Relaxed structures from a DFT study of AlH3Cl adsorbed on Al-terminated θ-CuAl2(001)

They can include metastable forms and reference structures, such as a clean host or a free molecule. Learned potentials proposed many of the starting structures, and made any amorphous part.

A slab (Al65ClCu24H3), relaxed in rev-vdW-DF2 with the first 48 atoms held:
93
Lattice="12.0884 0 0 0 12.0884 0 0 0 25" pbc="T T F"
Al 3.979 0.957 6
Al 10.023 0.957 6
Al 0.957 2.065 6
Al 7.001 2.065 6
Al 5.088 3.979 6
Al 11.132 3.979 6
Al 2.065 5.088 6
Al 8.11 5.088 6
Al 3.979 7.001 6
Al 10.023 7.001 6
Al 0.957 8.11 6
Al 7.001 8.11 6
Al 5.088 10.023 6
Al 11.132 10.023 6
Al 2.065 11.132 6
Al 8.11 11.132 6
Cu 0 0 7.218
Cu 6.044 0 7.218
Cu 3.022 3.022 7.218
Cu 9.066 3.022 7.218
Cu 0 6.044 7.218
Cu 6.044 6.044 7.218
Cu 3.022 9.066 7.218
Cu 9.066 9.066 7.218
Al 2.065 0.957 8.435
Al 8.11 0.957 8.435
Al 5.088 2.065 8.435
Al 11.132 2.065 8.435
Al 0.957 3.979 8.435
Al 7.001 3.979 8.435
Al 3.979 5.088 8.435
Al 10.023 5.088 8.435
Al 2.065 7.001 8.435
Al 8.11 7.001 8.435
Al 5.088 8.11 8.435
Al 11.132 8.11 8.435
Al 0.957 10.023 8.435
Al 7.001 10.023 8.435
Al 3.979 11.132 8.435
Al 10.023 11.132 8.435
Cu 0 0 9.653
Cu 6.044 0 9.653
Cu 3.022 3.022 9.653
Cu 9.066 3.022 9.653
Cu 0 6.044 9.653
Cu 6.044 6.044 9.653
Cu 3.022 9.066 9.653
Cu 9.066 9.066 9.653
Al 3.975 0.944 10.822
Al 10.001 0.938 10.777
Al 0.944 2.066 10.822
Al 7.004 2.083 10.818
Al 5.101 3.979 10.821
Al 11.13 3.961 10.822
Al 2.068 5.099 10.818
Al 8.122 5.104 10.771
Al 3.966 7.004 10.822
Al 10.007 7.003 10.843
Al 0.934 8.133 10.773
Al 5.116 10.001 10.772
Al 2.079 11.13 10.816
Al 7.024 8.119 10.867
Al 11.122 10.015 10.856
Al 8.125 11.119 10.855
Cu 6.058 0.045 12.117
Cu 3.025 3.018 12.129
Cu 9.065 3.025 12.11
Cu 12.063 5.998 12.12
Cu 6.002 6.069 12.123
Cu 3.032 9.065 12.108
Cu 0.029 12.069 12.128
Cu 9.089 9.053 12.194
Al 8.215 0.9 13.044
Al 9.878 5.171 13.034
Al 5.159 8.235 13.046
Al 2.155 0.886 13.084
Al 11.115 2.036 13.115
Al 5.167 2.17 13.081
Al 0.894 3.885 13.087
Al 7.027 4.034 13.126
Al 3.888 5.149 13.087
Al 2.033 7.01 13.106
Al 0.92 9.934 13.051
Al 4.015 11.115 13.115
Al 11.246 8.007 13.211
Al 6.944 10.158 13.232
Al 10.124 11.188 13.24
Al 7.97 6.97 13.267
Al 9.011 9.109 14.675
H 7.925 7.723 14.859
H 7.632 10.112 14.924
H 10.011 10.547 14.876
Cl 10.658 7.88 15.667

A slab (Al65ClCu24H3), relaxed in rev-vdW-DF2 with the first 48 atoms held:
93
Lattice="12.0884 0 0 0 12.0884 0 0 0 25" pbc="T T F"
Al 3.979 0.957 6
Al 10.023 0.957 6
Al 0.957 2.065 6
Al 7.001 2.065 6
Al 5.088 3.979 6
Al 11.132 3.979 6
Al 2.065 5.088 6
Al 8.11 5.088 6
Al 3.979 7.001 6
Al 10.023 7.001 6
Al 0.957 8.11 6
Al 7.001 8.11 6
Al 5.088 10.023 6
Al 11.132 10.023 6
Al 2.065 11.132 6
Al 8.11 11.132 6
Cu 0 0 7.218
Cu 6.044 0 7.218
Cu 3.022 3.022 7.218
Cu 9.066 3.022 7.218
Cu 0 6.044 7.218
Cu 6.044 6.044 7.218
Cu 3.022 9.066 7.218
Cu 9.066 9.066 7.218
Al 2.065 0.957 8.435
Al 8.11 0.957 8.435
Al 5.088 2.065 8.435
Al 11.132 2.065 8.435
Al 0.957 3.979 8.435
Al 7.001 3.979 8.435
Al 3.979 5.088 8.435
Al 10.023 5.088 8.435
Al 2.065 7.001 8.435
Al 8.11 7.001 8.435
Al 5.088 8.11 8.435
Al 11.132 8.11 8.435
Al 0.957 10.023 8.435
Al 7.001 10.023 8.435
Al 3.979 11.132 8.435
Al 10.023 11.132 8.435
Cu 0 0 9.653
Cu 6.044 0 9.653
Cu 3.022 3.022 9.653
Cu 9.066 3.022 9.653
Cu 0 6.044 9.653
Cu 6.044 6.044 9.653
Cu 3.022 9.066 9.653
Cu 9.066 9.066 9.653
Al 3.98 0.942 10.816
Al 10.011 0.954 10.818
Al 0.957 2.078 10.822
Al 6.978 2.087 10.773
Al 11.15 3.981 10.821
Al 2.085 5.109 10.777
Al 8.109 5.104 10.842
Al 10.007 6.989 10.771
Al 0.94 8.106 10.818
Al 5.11 9.994 10.772
Al 11.132 10.009 10.821
Al 2.078 11.136 10.822
Al 8.107 11.145 10.821
Al 5.096 3.987 10.855
Al 3.992 6.985 10.854
Al 6.992 8.086 10.867
Cu 3.042 2.993 12.128
Cu 9.114 3.048 12.12
Cu 12.087 6.046 12.11
Cu 2.977 9.052 12.117
Cu 9.042 9.108 12.123
Cu 0.005 12.086 12.129
Cu 6.045 12.077 12.107
Cu 6.059 6.02 12.192
Al 9.943 5.232 13.033
Al 2.123 6.895 13.045
Al 6.876 9.95 13.046
Al 2.137 0.867 13.085
Al 8.101 0.988 13.106
Al 5.176 2.1 13.052
Al 11.226 2.128 13.087
Al 0.987 3.995 13.115
Al 11.078 8.084 13.126
Al 0.853 9.944 13.082
Al 3.996 11.095 13.114
Al 9.963 11.222 13.087
Al 7.104 3.862 13.211
Al 3.924 4.986 13.239
Al 4.953 8.165 13.23
Al 8.144 7.139 13.265
Al 6.005 6.099 14.672
H 4.567 5.101 14.876
H 7.39 7.186 14.855
H 5.005 7.477 14.924
Cl 7.242 4.448 15.659

A slab (Al65ClCu24H3), relaxed in rev-vdW-DF2 with the first 48 atoms held:
93
Lattice="12.0884 0 0 0 12.0884 0 0 0 25" pbc="T T F"
Al 3.979 0.957 6
Al 10.023 0.957 6
Al 0.957 2.065 6
Al 7.001 2.065 6
Al 5.088 3.979 6
Al 11.132 3.979 6
Al 2.065 5.088 6
Al 8.11 5.088 6
Al 3.979 7.001 6
Al 10.023 7.001 6
Al 0.957 8.11 6
Al 7.001 8.11 6
Al 5.088 10.023 6
Al 11.132 10.023 6
Al 2.065 11.132 6
Al 8.11 11.132 6
Cu 0 0 7.218
Cu 6.044 0 7.218
Cu 3.022 3.022 7.218
Cu 9.066 3.022 7.218
Cu 0 6.044 7.218
Cu 6.044 6.044 7.218
Cu 3.022 9.066 7.218
Cu 9.066 9.066 7.218
Al 2.065 0.957 8.435
Al 8.11 0.957 8.435
Al 5.088 2.065 8.435
Al 11.132 2.065 8.435
Al 0.957 3.979 8.435
Al 7.001 3.979 8.435
Al 3.979 5.088 8.435
Al 10.023 5.088 8.435
Al 2.065 7.001 8.435
Al 8.11 7.001 8.435
Al 5.088 8.11 8.435
Al 11.132 8.11 8.435
Al 0.957 10.023 8.435
Al 7.001 10.023 8.435
Al 3.979 11.132 8.435
Al 10.023 11.132 8.435
Cu 0 0 9.653
Cu 6.044 0 9.653
Cu 3.022 3.022 9.653
Cu 9.066 3.022 9.653
Cu 0 6.044 9.653
Cu 6.044 6.044 9.653
Cu 3.022 9.066 9.653
Cu 9.066 9.066 9.653
Al 3.965 0.958 10.816
Al 0.928 2.088 10.772
Al 5.109 3.956 10.774
Al 2.079 5.085 10.821
Al 8.126 5.086 10.842
Al 3.976 6.989 10.819
Al 10.011 6.984 10.771
Al 0.943 8.11 10.822
Al 7.003 8.128 10.822
Al 5.1 10.023 10.822
Al 11.128 10.005 10.818
Al 2.069 11.145 10.822
Al 8.131 11.151 10.777
Al 10.007 0.97 10.855
Al 7.01 2.074 10.856
Al 11.108 3.97 10.867
Cu 6.015 0.02 12.128
Cu 3.012 3.024 12.108
Cu 0.042 6.019 12.123
Cu 6.069 6.091 12.12
Cu 3.019 9.071 12.129
Cu 9.068 9.063 12.11
Cu 12.074 12.043 12.117
Cu 9.043 3.035 12.194
Al 0.885 3.854 13.046
Al 8.254 6.917 13.034
Al 9.918 11.188 13.044
Al 2.029 0.974 13.114
Al 5.124 2.155 13.051
Al 4.011 5.08 13.106
Al 2.155 6.94 13.087
Al 11.105 8.054 13.126
Al 5.15 8.203 13.087
Al 0.877 9.918 13.081
Al 7.017 10.053 13.115
Al 3.889 11.203 13.085
Al 8.009 0.9 13.239
Al 11.188 1.932 13.23
Al 6.886 4.083 13.211
Al 10.163 5.118 13.267
Al 9.122 2.979 14.674
H 8.123 1.541 14.876
H 10.501 1.978 14.921
H 10.208 4.365 14.859
Cl 7.473 4.209 15.662

A slab (Al65ClCu24H3), relaxed in rev-vdW-DF2 with the first 48 atoms held:
93
Lattice="12.0884 0 0 0 12.0884 0 0 0 25" pbc="T T F"
Al 3.979 0.957 6
Al 10.023 0.957 6
Al 0.957 2.065 6
Al 7.001 2.065 6
Al 5.088 3.979 6
Al 11.132 3.979 6
Al 2.065 5.088 6
Al 8.11 5.088 6
Al 3.979 7.001 6
Al 10.023 7.001 6
Al 0.957 8.11 6
Al 7.001 8.11 6
Al 5.088 10.023 6
Al 11.132 10.023 6
Al 2.065 11.132 6
Al 8.11 11.132 6
Cu 0 0 7.218
Cu 6.044 0 7.218
Cu 3.022 3.022 7.218
Cu 9.066 3.022 7.218
Cu 0 6.044 7.218
Cu 6.044 6.044 7.218
Cu 3.022 9.066 7.218
Cu 9.066 9.066 7.218
Al 2.065 0.957 8.435
Al 8.11 0.957 8.435
Al 5.088 2.065 8.435
Al 11.132 2.065 8.435
Al 0.957 3.979 8.435
Al 7.001 3.979 8.435
Al 3.979 5.088 8.435
Al 10.023 5.088 8.435
Al 2.065 7.001 8.435
Al 8.11 7.001 8.435
Al 5.088 8.11 8.435
Al 11.132 8.11 8.435
Al 0.957 10.023 8.435
Al 7.001 10.023 8.435
Al 3.979 11.132 8.435
Al 10.023 11.132 8.435
Cu 0 0 9.653
Cu 6.044 0 9.653
Cu 3.022 3.022 9.653
Cu 9.066 3.022 9.653
Cu 0 6.044 9.653
Cu 6.044 6.044 9.653
Cu 3.022 9.066 9.653
Cu 9.066 9.066 9.653
Al 10.022 0.945 10.819
Al 0.964 2.058 10.809
Al 6.983 2.068 10.803
Al 5.099 3.958 10.802
Al 11.15 3.958 10.81
Al 2.083 5.094 10.816
Al 8.109 5.084 10.845
Al 3.967 6.989 10.819
Al 10.018 6.992 10.832
Al 0.955 8.126 10.807
Al 7.001 8.106 10.814
Al 5.109 10.001 10.775
Al 11.157 10.009 10.805
Al 8.13 11.148 10.81
Al 3.977 0.948 10.894
Al 2.074 11.134 10.894
Cu 6.043 0.002 12.116
Cu 3.057 3.017 12.117
Cu 9.066 3.019 12.127
Cu 0.003 6.037 12.119
Cu 6.045 6.016 12.135
Cu 3.013 9.076 12.14
Cu 9.088 9.063 12.124
Cu 0.011 12.049 12.129
Al 11.266 8.216 13.048
Al 2.068 0.949 13.077
Al 8.122 0.939 13.114
Al 11.175 2.079 13.098
Al 6.86 3.813 13.057
Al 0.948 3.939 13.096
Al 3.941 5.11 13.108
Al 9.99 5.121 13.098
Al 2.081 6.979 13.116
Al 8.139 6.973 13.116
Al 5.133 8.119 13.085
Al 7.004 9.988 13.081
Al 9.99 11.168 13.101
Al 4.162 10.957 13.2
Al 5.002 1.947 13.373
Al 1.022 10.07 13.377
H 4.587 1.414 14.93
H 4.275 11.046 14.946
Al 3.188 0.26 15.339
Cl 1.443 10.488 15.587
H 3.087 0.678 16.864

A slab (Al65ClCu24H3), relaxed in rev-vdW-DF2 with the first 48 atoms held:
93
Lattice="12.0884 0 0 0 12.0884 0 0 0 25" pbc="T T F"
Al 3.979 0.957 6
Al 10.023 0.957 6
Al 0.957 2.065 6
Al 7.001 2.065 6
Al 5.088 3.979 6
Al 11.132 3.979 6
Al 2.065 5.088 6
Al 8.11 5.088 6
Al 3.979 7.001 6
Al 10.023 7.001 6
Al 0.957 8.11 6
Al 7.001 8.11 6
Al 5.088 10.023 6
Al 11.132 10.023 6
Al 2.065 11.132 6
Al 8.11 11.132 6
Cu 0 0 7.218
Cu 6.044 0 7.218
Cu 3.022 3.022 7.218
Cu 9.066 3.022 7.218
Cu 0 6.044 7.218
Cu 6.044 6.044 7.218
Cu 3.022 9.066 7.218
Cu 9.066 9.066 7.218
Al 2.065 0.957 8.435
Al 8.11 0.957 8.435
Al 5.088 2.065 8.435
Al 11.132 2.065 8.435
Al 0.957 3.979 8.435
Al 7.001 3.979 8.435
Al 3.979 5.088 8.435
Al 10.023 5.088 8.435
Al 2.065 7.001 8.435
Al 8.11 7.001 8.435
Al 5.088 8.11 8.435
Al 11.132 8.11 8.435
Al 0.957 10.023 8.435
Al 7.001 10.023 8.435
Al 3.979 11.132 8.435
Al 10.023 11.132 8.435
Cu 0 0 9.653
Cu 6.044 0 9.653
Cu 3.022 3.022 9.653
Cu 9.066 3.022 9.653
Cu 0 6.044 9.653
Cu 6.044 6.044 9.653
Cu 3.022 9.066 9.653
Cu 9.066 9.066 9.653
Al 10.014 0.931 10.794
Al 3.975 0.953 10.812
Al 0.945 2.071 10.818
Al 11.144 3.957 10.812
Al 2.064 5.106 10.799
Al 8.097 5.075 10.816
Al 3.954 6.991 10.794
Al 9.989 6.966 10.755
Al 6.979 8.121 10.812
Al 5.094 10.011 10.817
Al 2.081 11.147 10.782
Al 8.128 11.13 10.799
Al 7 2.063 10.851
Al 5.085 3.978 10.851
Al 0.947 8.107 10.88
Al 11.129 10.013 10.88
Cu 6.06 0.001 12.132
Cu 3.023 3.037 12.131
Cu 9.06 2.976 12.138
Cu 0.003 6.042 12.127
Cu 5.999 6.038 12.137
Cu 3.018 9.031 12.118
Cu 9.065 9.069 12.128
Cu 12.054 12.084 12.119
Al 0.954 10.019 12.998
Al 8.302 0.74 13.055
Al 2.086 0.922 13.094
Al 5.121 2.098 13.112
Al 11.168 2.084 13.11
Al 0.934 3.957 13.114
Al 6.973 3.951 13.128
Al 9.97 5.075 13.074
Al 3.764 5.277 13.054
Al 8.098 6.949 13.074
Al 5.106 8.145 13.11
Al 6.979 9.999 13.114
Al 3.945 11.152 13.093
Al 10.901 7.878 13.177
Al 1.889 7.15 13.451
Al 10.175 10.954 13.453
H 10.927 7.902 14.928
H 1.313 7.66 14.98
H 10.687 10.376 14.981
Al 0.049 9.105 15.218
Cl 0.44 9.483 17.267
